Relaxed surfaces of Ti3ZnO (Cmcm)

Miller indices refer to the conventional cell with roughly a = 3.1 Å, b = 10.5 Å, c = 8.3 Å. A slab's termination, or an adsorbate's site, needn't be the most stable one. Unless it was free, the lattice is the bulk crystal's, which may come from another functional.

A (130) slab (8 O, 24 Ti and 8 Zn atoms), relaxed in RPBE:
40
Lattice="7.0706 0 0 0 8.4774 0 0 0 22.8671" pbc="T T F"
Zn 1.927 6.358 7.373
O 4.981 0.05 7.773
O 4.981 4.189 7.773
Ti 6.982 4.54 7.825
Ti 4.629 6.358 7.831
Ti 6.982 8.176 7.825
Zn 0.937 2.119 8.203
Ti 2.994 0.351 8.289
Ti 5.267 2.119 8.346
Ti 2.994 3.888 8.289
Zn 7.009 6.358 9.723
Ti 4.998 4.54 9.967
Ti 2.692 6.358 9.991
Ti 4.998 8.176 9.967
O 2.934 0.024 10.324
O 2.934 4.215 10.324
Ti 0.87 0.367 10.44
Ti 0.87 3.872 10.44
Ti 3.294 2.119 10.534
Zn 5.937 2.119 10.907
Zn 4.975 6.358 11.96
Ti 0.547 6.358 12.333
Ti 2.971 4.605 12.428
Ti 2.971 8.111 12.428
O 0.908 4.262 12.543
O 0.908 8.454 12.543
Ti 5.914 0.301 12.9
Ti 1.149 2.119 12.876
Ti 5.914 3.937 12.9
Zn 3.903 2.119 13.144
Ti 5.645 6.358 14.521
Ti 0.847 4.589 14.578
Ti 0.847 8.127 14.578
Zn 2.905 6.358 14.664
Ti 3.93 0.302 15.042
Ti 6.283 2.119 15.036
Ti 3.93 3.937 15.042
O 5.931 4.288 15.094
O 5.931 8.428 15.094
Zn 1.914 2.119 15.494

A (130) slab with F added as an adsorbate (1 F, 8 O, 24 Ti and 8 Zn atoms), relaxed in RPBE with the first 20 atoms held:
41
Lattice="7.0706 0 0 0 8.4774 0 0 0 22.8671" pbc="T T F"
Zn 1.927 6.358 6.123
O 4.981 0.05 6.523
O 4.981 4.189 6.523
Ti 6.982 4.54 6.575
Ti 4.629 6.358 6.581
Ti 6.982 8.176 6.575
Ti 2.994 0.351 7.039
Zn 0.937 2.119 6.953
Ti 2.994 3.888 7.039
Ti 5.267 2.119 7.096
Zn 7.009 6.358 8.473
Ti 4.998 4.54 8.717
Ti 2.692 6.358 8.741
Ti 4.998 8.176 8.717
O 2.934 0.024 9.074
O 2.934 4.215 9.074
Ti 0.87 0.367 9.19
Ti 0.87 3.872 9.19
Ti 3.294 2.119 9.284
Zn 5.937 2.119 9.657
Zn 4.976 6.358 10.71
Ti 0.555 6.358 11.096
Ti 2.976 4.606 11.181
Ti 2.976 8.11 11.181
O 0.908 4.261 11.292
O 0.908 8.454 11.292
Ti 5.91 0.296 11.648
Ti 1.157 2.119 11.576
Ti 5.91 3.943 11.648
Zn 3.905 2.119 11.875
Ti 0.872 4.569 13.33
Ti 5.637 6.358 13.27
Ti 0.872 8.147 13.33
Zn 2.928 6.358 13.431
Ti 3.949 0.36 13.849
Ti 6.283 2.119 13.776
Ti 3.949 3.878 13.85
O 5.968 4.333 13.817
O 5.968 8.382 13.817
Zn 1.832 2.119 14.132
F 4.758 2.118 15.13

A (130) slab with F added as an adsorbate (1 F, 8 O, 24 Ti and 8 Zn atoms), relaxed in RPBE with the first 20 atoms held:
41
Lattice="7.0706 0 0 0 8.4774 0 0 0 22.8671" pbc="T T F"
Zn 1.927 6.358 6.123
O 4.981 0.05 6.523
O 4.981 4.189 6.523
Ti 6.982 4.54 6.575
Ti 4.629 6.358 6.581
Ti 6.982 8.176 6.575
Ti 2.994 0.351 7.039
Zn 0.937 2.119 6.953
Ti 2.994 3.888 7.039
Ti 5.267 2.119 7.096
Zn 7.009 6.358 8.473
Ti 4.998 4.54 8.717
Ti 2.692 6.358 8.741
Ti 4.998 8.176 8.717
O 2.934 0.024 9.074
O 2.934 4.215 9.074
Ti 0.87 0.367 9.19
Ti 0.87 3.872 9.19
Ti 3.294 2.119 9.284
Zn 5.937 2.119 9.657
Zn 4.96 6.358 10.771
Ti 0.562 6.358 11.079
Ti 2.965 4.57 11.159
Ti 2.965 8.146 11.159
O 0.916 4.263 11.319
O 0.916 8.452 11.319
Ti 5.937 0.297 11.647
Ti 1.159 2.119 11.636
Ti 5.937 3.942 11.647
Zn 3.925 2.119 11.875
Zn 3.032 6.358 13.254
Ti 0.879 4.643 13.374
Ti 5.721 6.358 13.372
Ti 0.879 8.072 13.374
O 5.907 0.047 13.825
Ti 3.921 0.311 13.774
Ti 6.328 2.119 13.786
Ti 3.921 3.928 13.774
O 5.907 4.191 13.825
Zn 1.935 2.119 14.248
F 0.285 6.358 14.664

A (130) slab with F added as an adsorbate (1 F, 8 O, 24 Ti and 8 Zn atoms), relaxed in RPBE with the first 20 atoms held:
41
Lattice="7.0706 0 0 0 8.4774 0 0 0 22.8671" pbc="T T F"
Zn 1.927 6.358 6.123
O 4.981 0.05 6.523
O 4.981 4.189 6.523
Ti 6.982 4.54 6.575
Ti 4.629 6.358 6.581
Ti 6.982 8.176 6.575
Ti 2.994 0.351 7.039
Zn 0.937 2.119 6.953
Ti 2.994 3.888 7.039
Ti 5.267 2.119 7.096
Zn 7.009 6.358 8.473
Ti 4.998 4.54 8.717
Ti 2.692 6.358 8.741
Ti 4.998 8.176 8.717
O 2.934 0.024 9.074
O 2.934 4.215 9.074
Ti 0.87 0.367 9.19
Ti 0.87 3.872 9.19
Ti 3.294 2.119 9.284
Zn 5.937 2.119 9.657
Zn 4.961 6.357 10.728
Ti 2.95 4.594 11.131
Ti 0.565 6.345 11.088
Ti 2.982 8.148 11.164
O 0.898 4.23 11.292
O 0.905 8.44 11.285
Ti 5.907 0.306 11.649
Ti 1.129 2.103 11.583
Ti 5.924 3.957 11.631
Zn 3.886 2.175 11.988
Ti 0.86 4.564 13.326
Zn 2.934 6.321 13.313
Ti 5.67 6.351 13.275
Ti 0.863 8.103 13.318
Ti 3.934 0.267 13.789
Ti 6.278 2.098 13.771
O 5.969 4.273 13.803
O 5.946 8.414 13.844
Zn 1.915 2.069 14.145
Ti 3.966 3.959 14.165
F 3.907 4.126 15.972
